Relaxed structures from a DFT study of CHC adsorbed on Mo/N-terminated β-Mo2N(001)

They can include metastable forms and reference structures, such as a clean host or a free molecule. Learned potentials proposed many of the starting structures, and made any amorphous part.

A slab (C2HMo72N36), relaxed in rev-vdW-DF2 with the first 72 atoms held:
111
Lattice="12.0037 0 0 -3.0009 9.0027 0 0 0 25" pbc="T T F"
Mo 1.511 1.5 6
Mo 7.512 1.5 6
Mo -1.49 4.501 6
Mo 4.511 4.501 6
Mo 1.51 7.502 6
Mo 7.512 7.502 6
N 0.01 0 6.094
N 6.012 0 6.094
N 3.011 3.001 6.094
N 9.013 3.001 6.094
N 0.01 6.002 6.094
N 6.012 6.002 6.094
Mo 4.511 1.5 6.188
Mo 10.513 1.5 6.188
Mo 1.511 4.501 6.188
Mo 7.512 4.501 6.188
Mo -1.49 7.502 6.188
Mo 4.511 7.502 6.188
Mo 3.011 0 7.997
Mo 9.013 0 7.997
Mo 0.01 3.001 7.997
Mo 6.012 3.001 7.997
Mo 3.011 6.002 7.997
Mo 9.013 6.002 7.997
N 1.511 1.5 8.091
N 7.512 1.5 8.091
N -1.49 4.501 8.091
N 4.511 4.501 8.091
N 1.51 7.502 8.091
N 7.512 7.502 8.091
Mo 0.01 0 8.185
Mo 6.012 0 8.185
Mo 3.011 3.001 8.185
Mo 9.013 3.001 8.185
Mo 0.01 6.002 8.185
Mo 6.012 6.002 8.185
Mo 4.511 1.5 9.993
Mo 10.513 1.5 9.993
Mo 1.511 4.501 9.993
Mo 7.512 4.501 9.993
Mo -1.49 7.502 9.993
Mo 4.511 7.502 9.993
N 3.011 0 10.088
N 9.013 0 10.088
N 0.01 3.001 10.088
N 6.012 3.001 10.088
N 3.011 6.002 10.088
N 9.013 6.002 10.088
Mo 1.511 1.5 10.182
Mo 7.512 1.5 10.182
Mo -1.49 4.501 10.182
Mo 4.511 4.501 10.182
Mo 1.51 7.502 10.182
Mo 7.512 7.502 10.182
Mo 0.01 0 11.99
Mo 6.012 0 11.99
Mo 3.011 3.001 11.99
Mo 9.013 3.001 11.99
Mo 0.01 6.002 11.99
Mo 6.012 6.002 11.99
N 4.511 1.5 12.084
N 10.513 1.5 12.084
N 1.511 4.501 12.084
N 7.512 4.501 12.084
N -1.49 7.502 12.084
N 4.511 7.502 12.084
Mo 3.011 0 12.178
Mo 9.013 0 12.178
Mo 0.01 3.001 12.178
Mo 6.012 3.001 12.178
Mo 3.011 6.002 12.178
Mo 9.013 6.002 12.178
N 6.012 6.006 14.048
N -0.007 0.027 14.063
N 3.017 2.999 14.065
N 9.009 3.005 14.056
Mo 4.514 4.503 14.102
N -0.01 6.021 14.052
Mo 1.485 7.506 14.148
N 3.014 8.991 14.057
Mo 7.526 1.478 14.158
Mo 10.466 1.471 14.248
Mo 1.504 1.552 14.2
Mo -1.484 4.504 14.151
Mo 1.51 4.497 14.198
Mo 4.554 7.534 14.249
Mo 7.495 7.514 14.166
Mo 4.488 1.476 14.266
Mo 7.518 4.505 14.259
Mo -1.495 7.544 14.251
Mo 9.017 0.002 15.989
Mo 6.037 2.978 15.968
Mo 6.063 6.02 16.045
Mo 9.006 6.027 15.978
Mo 0.015 8.994 16.011
Mo 0.015 0.015 16.055
Mo 8.97 2.994 16.052
Mo 0.046 3.091 16.082
Mo 2.918 3.07 16.12
Mo 0.058 5.894 16.069
Mo 2.968 5.887 16.082
Mo 3.007 8.991 16.05
N 4.627 4.469 16.186
N 7.518 1.461 16.345
N 10.426 4.507 16.279
N 1.499 7.526 16.312
N 1.505 1.457 16.364
N 7.519 7.533 16.352
C 1.352 4.51 17.123
C 2.511 4.676 17.807
H 2.884 4.411 18.797

A slab (C2HMo72N36), relaxed in rev-vdW-DF2 with the first 72 atoms held:
111
Lattice="12.0037 0 0 -3.0009 9.0027 0 0 0 25" pbc="T T F"
Mo 1.511 1.5 6
Mo 7.512 1.5 6
Mo -1.49 4.501 6
Mo 4.511 4.501 6
Mo 1.51 7.502 6
Mo 7.512 7.502 6
N 0.01 0 6.094
N 6.012 0 6.094
N 3.011 3.001 6.094
N 9.013 3.001 6.094
N 0.01 6.002 6.094
N 6.012 6.002 6.094
Mo 4.511 1.5 6.188
Mo 10.513 1.5 6.188
Mo 1.511 4.501 6.188
Mo 7.512 4.501 6.188
Mo -1.49 7.502 6.188
Mo 4.511 7.502 6.188
Mo 3.011 0 7.997
Mo 9.013 0 7.997
Mo 0.01 3.001 7.997
Mo 6.012 3.001 7.997
Mo 3.011 6.002 7.997
Mo 9.013 6.002 7.997
N 1.511 1.5 8.091
N 7.512 1.5 8.091
N -1.49 4.501 8.091
N 4.511 4.501 8.091
N 1.51 7.502 8.091
N 7.512 7.502 8.091
Mo 0.01 0 8.185
Mo 6.012 0 8.185
Mo 3.011 3.001 8.185
Mo 9.013 3.001 8.185
Mo 0.01 6.002 8.185
Mo 6.012 6.002 8.185
Mo 4.511 1.5 9.993
Mo 10.513 1.5 9.993
Mo 1.511 4.501 9.993
Mo 7.512 4.501 9.993
Mo -1.49 7.502 9.993
Mo 4.511 7.502 9.993
N 3.011 0 10.088
N 9.013 0 10.088
N 0.01 3.001 10.088
N 6.012 3.001 10.088
N 3.011 6.002 10.088
N 9.013 6.002 10.088
Mo 1.511 1.5 10.182
Mo 7.512 1.5 10.182
Mo -1.49 4.501 10.182
Mo 4.511 4.501 10.182
Mo 1.51 7.502 10.182
Mo 7.512 7.502 10.182
Mo 0.01 0 11.99
Mo 6.012 0 11.99
Mo 3.011 3.001 11.99
Mo 9.013 3.001 11.99
Mo 0.01 6.002 11.99
Mo 6.012 6.002 11.99
N 4.511 1.5 12.084
N 10.513 1.5 12.084
N 1.511 4.501 12.084
N 7.512 4.501 12.084
N -1.49 7.502 12.084
N 4.511 7.502 12.084
Mo 3.011 0 12.178
Mo 9.013 0 12.178
Mo 0.01 3.001 12.178
Mo 6.012 3.001 12.178
Mo 3.011 6.002 12.178
Mo 9.013 6.002 12.178
N 9.037 2.984 14.044
N 6.028 5.987 14.049
N 6.012 0.005 14.066
Mo 7.519 1.495 14.098
N 3.001 3.01 14.057
Mo 4.49 4.527 14.146
N 0.018 6.007 14.069
Mo 7.528 7.468 14.144
N -2.986 8.991 14.06
Mo 1.497 1.505 14.161
Mo 10.564 1.542 14.25
Mo -1.481 4.495 14.165
Mo 1.465 4.458 14.249
Mo 7.537 4.497 14.245
Mo 1.551 7.503 14.201
Mo 4.504 7.498 14.198
Mo 4.511 1.495 14.253
Mo -1.497 7.49 14.279
Mo 3.023 0.012 15.995
Mo 0.014 3.002 15.993
Mo 3.008 2.952 16.049
Mo 6.017 3.021 15.961
Mo 9.037 3.05 16.04
Mo 8.991 6.001 16.005
Mo 11.991 0.015 16.055
Mo 0.019 5.994 16.064
Mo 3.084 6.05 16.077
Mo 5.892 6.033 16.066
Mo 3.074 8.919 16.114
Mo 5.915 8.955 16.078
N 7.502 1.606 16.186
N 1.487 1.493 16.344
N 4.481 4.436 16.286
N 7.543 7.476 16.305
N -1.466 4.506 16.351
N 1.449 7.511 16.362
C 4.516 7.345 17.119
C 4.709 8.503 17.796
H 4.408 8.901 18.766

A slab (C2HMo72N36), relaxed in rev-vdW-DF2 with the first 72 atoms held:
111
Lattice="12.0037 0 0 -3.0009 9.0027 0 0 0 25" pbc="T T F"
Mo 1.511 1.5 6
Mo 7.512 1.5 6
Mo -1.49 4.501 6
Mo 4.511 4.501 6
Mo 1.51 7.502 6
Mo 7.512 7.502 6
N 0.01 0 6.094
N 6.012 0 6.094
N 3.011 3.001 6.094
N 9.013 3.001 6.094
N 0.01 6.002 6.094
N 6.012 6.002 6.094
Mo 4.511 1.5 6.188
Mo 10.513 1.5 6.188
Mo 1.511 4.501 6.188
Mo 7.512 4.501 6.188
Mo -1.49 7.502 6.188
Mo 4.511 7.502 6.188
Mo 3.011 0 7.997
Mo 9.013 0 7.997
Mo 0.01 3.001 7.997
Mo 6.012 3.001 7.997
Mo 3.011 6.002 7.997
Mo 9.013 6.002 7.997
N 1.511 1.5 8.091
N 7.512 1.5 8.091
N -1.49 4.501 8.091
N 4.511 4.501 8.091
N 1.51 7.502 8.091
N 7.512 7.502 8.091
Mo 0.01 0 8.185
Mo 6.012 0 8.185
Mo 3.011 3.001 8.185
Mo 9.013 3.001 8.185
Mo 0.01 6.002 8.185
Mo 6.012 6.002 8.185
Mo 4.511 1.5 9.993
Mo 10.513 1.5 9.993
Mo 1.511 4.501 9.993
Mo 7.512 4.501 9.993
Mo -1.49 7.502 9.993
Mo 4.511 7.502 9.993
N 3.011 0 10.088
N 9.013 0 10.088
N 0.01 3.001 10.088
N 6.012 3.001 10.088
N 3.011 6.002 10.088
N 9.013 6.002 10.088
Mo 1.511 1.5 10.182
Mo 7.512 1.5 10.182
Mo -1.49 4.501 10.182
Mo 4.511 4.501 10.182
Mo 1.51 7.502 10.182
Mo 7.512 7.502 10.182
Mo 0.01 0 11.99
Mo 6.012 0 11.99
Mo 3.011 3.001 11.99
Mo 9.013 3.001 11.99
Mo 0.01 6.002 11.99
Mo 6.012 6.002 11.99
N 4.511 1.5 12.084
N 10.513 1.5 12.084
N 1.511 4.501 12.084
N 7.512 4.501 12.084
N -1.49 7.502 12.084
N 4.511 7.502 12.084
Mo 3.011 0 12.178
Mo 9.013 0 12.178
Mo 0.01 3.001 12.178
Mo 6.012 3.001 12.178
Mo 3.011 6.002 12.178
Mo 9.013 6.002 12.178
N 0.01 6.006 14.048
N 5.995 0.026 14.063
N 3.007 3.005 14.056
N 9.018 3 14.066
Mo -1.487 4.502 14.104
N 5.992 6.02 14.052
Mo 7.486 7.505 14.148
N -2.989 8.991 14.057
Mo 1.524 1.478 14.157
Mo 4.464 1.471 14.247
Mo 7.506 1.551 14.2
Mo 4.517 4.503 14.151
Mo 7.511 4.497 14.199
Mo -1.447 7.534 14.249
Mo 1.494 7.514 14.166
Mo 10.49 1.477 14.265
Mo 1.516 4.505 14.259
Mo 4.507 7.543 14.251
Mo 3.016 0.002 15.989
Mo 0.036 2.978 15.969
Mo 0.062 6.02 16.045
Mo 3.005 6.027 15.978
Mo 6.016 8.993 16.01
Mo 6.017 0.014 16.055
Mo 2.968 2.994 16.051
Mo 6.048 3.091 16.083
Mo 8.92 3.067 16.118
Mo 6.059 5.895 16.069
Mo 8.97 5.889 16.081
Mo -2.995 8.991 16.05
N -1.373 4.469 16.188
N 1.517 1.46 16.345
N 4.424 4.506 16.278
N 7.5 7.526 16.311
N 7.507 1.457 16.363
N 1.518 7.533 16.352
C 7.349 4.507 17.125
C 8.512 4.678 17.802
H 8.896 4.399 18.783

A slab (C2HMo72N36), relaxed in rev-vdW-DF2 with the first 72 atoms held:
111
Lattice="12.0037 0 0 -3.0009 9.0027 0 0 0 25" pbc="T T F"
Mo 1.511 1.5 6
Mo 7.512 1.5 6
Mo -1.49 4.501 6
Mo 4.511 4.501 6
Mo 1.51 7.502 6
Mo 7.512 7.502 6
N 0.01 0 6.094
N 6.012 0 6.094
N 3.011 3.001 6.094
N 9.013 3.001 6.094
N 0.01 6.002 6.094
N 6.012 6.002 6.094
Mo 4.511 1.5 6.188
Mo 10.513 1.5 6.188
Mo 1.511 4.501 6.188
Mo 7.512 4.501 6.188
Mo -1.49 7.502 6.188
Mo 4.511 7.502 6.188
Mo 3.011 0 7.997
Mo 9.013 0 7.997
Mo 0.01 3.001 7.997
Mo 6.012 3.001 7.997
Mo 3.011 6.002 7.997
Mo 9.013 6.002 7.997
N 1.511 1.5 8.091
N 7.512 1.5 8.091
N -1.49 4.501 8.091
N 4.511 4.501 8.091
N 1.51 7.502 8.091
N 7.512 7.502 8.091
Mo 0.01 0 8.185
Mo 6.012 0 8.185
Mo 3.011 3.001 8.185
Mo 9.013 3.001 8.185
Mo 0.01 6.002 8.185
Mo 6.012 6.002 8.185
Mo 4.511 1.5 9.993
Mo 10.513 1.5 9.993
Mo 1.511 4.501 9.993
Mo 7.512 4.501 9.993
Mo -1.49 7.502 9.993
Mo 4.511 7.502 9.993
N 3.011 0 10.088
N 9.013 0 10.088
N 0.01 3.001 10.088
N 6.012 3.001 10.088
N 3.011 6.002 10.088
N 9.013 6.002 10.088
Mo 1.511 1.5 10.182
Mo 7.512 1.5 10.182
Mo -1.49 4.501 10.182
Mo 4.511 4.501 10.182
Mo 1.51 7.502 10.182
Mo 7.512 7.502 10.182
Mo 0.01 0 11.99
Mo 6.012 0 11.99
Mo 3.011 3.001 11.99
Mo 9.013 3.001 11.99
Mo 0.01 6.002 11.99
Mo 6.012 6.002 11.99
N 4.511 1.5 12.084
N 10.513 1.5 12.084
N 1.511 4.501 12.084
N 7.512 4.501 12.084
N -1.49 7.502 12.084
N 4.511 7.502 12.084
Mo 3.011 0 12.178
Mo 9.013 0 12.178
Mo 0.01 3.001 12.178
Mo 6.012 3.001 12.178
Mo 3.011 6.002 12.178
Mo 9.013 6.002 12.178
N 6.013 0.004 14.048
N 11.995 0.019 14.052
Mo 1.484 1.506 14.148
N 3.014 2.989 14.057
N 8.996 3.028 14.063
N 0.016 6 14.064
N 6.009 6.006 14.057
Mo 1.513 7.504 14.103
Mo 4.554 1.531 14.249
Mo 7.495 1.514 14.166
Mo 4.525 4.479 14.158
Mo 7.465 4.472 14.248
Mo -1.498 4.554 14.2
Mo -1.492 7.497 14.198
Mo 7.518 7.506 14.152
Mo 10.509 1.541 14.251
Mo 1.487 4.477 14.265
Mo 4.517 7.505 14.259
Mo 6.063 0.018 16.046
Mo 9.006 0.024 15.978
Mo 0.015 2.991 16.011
Mo 6.016 3.002 15.989
Mo 3.037 5.978 15.969
Mo 3.007 2.99 16.05
Mo 9.017 3.015 16.055
Mo 5.969 5.995 16.052
Mo -0.083 6.074 16.12
Mo 9.049 6.09 16.082
Mo -2.943 8.894 16.069
Mo -0.032 8.888 16.083
N 1.627 7.471 16.187
N 1.5 1.523 16.311
N 4.518 4.461 16.345
N 7.426 7.507 16.279
N 7.519 1.531 16.352
N 10.509 4.458 16.363
C -1.649 7.511 17.125
C -0.489 7.677 17.809
H -0.121 7.426 18.803
